Relaxed point defects in La3Pd5Si (Imma)

Each is one defect in a periodic cell, named by the atoms that it adds and removes. Nearby atoms may have rearranged, and its site needn't be the most stable one. Unless it was free, the lattice is the bulk crystal's, which may come from another functional.

One interstitial C atom (CLa18Pd30Si6), relaxed in r2SCAN with the lattice free:
55
Lattice="14.9391 0 7.7121 -18.6734 6.6209 -3.857 -18.6734 -6.6209 -3.857" pbc="T T T"
La -29.862 0.61 -5.64
Pd -27.624 -1.446 -4.32
Pd -24.665 -1.432 -4.347
Si -18.787 -3.311 -3.677
Pd -24.68 1.439 -3.405
Pd -17.189 1.41 -3.398
Pd -20.142 1.46 -3.419
Pd -20.142 5.16 -3.419
Pd -17.189 5.21 -3.398
La -22.404 3.31 -2.893
La -14.933 3.31 -2.866
C -14.931 -3.311 -2.157
La -14.929 -5.919 -2.135
La -22.402 -0.669 -2.111
La -14.929 -0.703 -2.135
Pd -17.115 -3.311 -1.949
Pd -12.747 -3.311 -1.915
La -18.689 -0.617 -1.823
La -11.188 -0.611 -1.783
Pd -9.599 -3.311 -1.73
La -11.235 3.31 -1.033
Pd -20.989 1.413 -0.551
Pd -16.355 1.393 -0.528
Pd -13.415 1.363 -0.462
Pd -8.951 1.445 -0.463
Pd -5.991 1.431 -0.49
Pd -13.415 5.257 -0.462
Si -7.501 -3.311 -0.351
Si -14.954 -3.311 -0.291
Si -14.833 3.31 0.209
Si -7.447 3.31 0.299
Pd -8.942 -5.194 0.505
Pd -16.418 -1.41 0.455
Pd -13.463 -1.439 0.482
Pd -8.942 -1.428 0.505
Pd -6.007 -1.44 0.452
La -11.22 -3.311 1.039
La -3.728 0.668 1.746
La -11.215 0.649 1.79
Pd -9.326 3.31 1.921
Pd -5.597 3.31 1.936
La -0.015 0.615 2.034
La -7.471 0.651 2.059
Pd -1.631 3.31 2.09
La -7.471 5.969 2.059
La -7.465 -3.311 2.788
La 0.027 -3.311 2.97
Pd -5.246 -5.25 3.337
Pd -5.246 -1.372 3.337
Pd -2.316 -1.414 3.306
Pd 2.318 -1.394 3.329
Si -3.679 3.31 3.552
Pd 2.256 1.409 4.312
Pd 5.211 1.437 4.339
La 7.458 -0.65 5.647
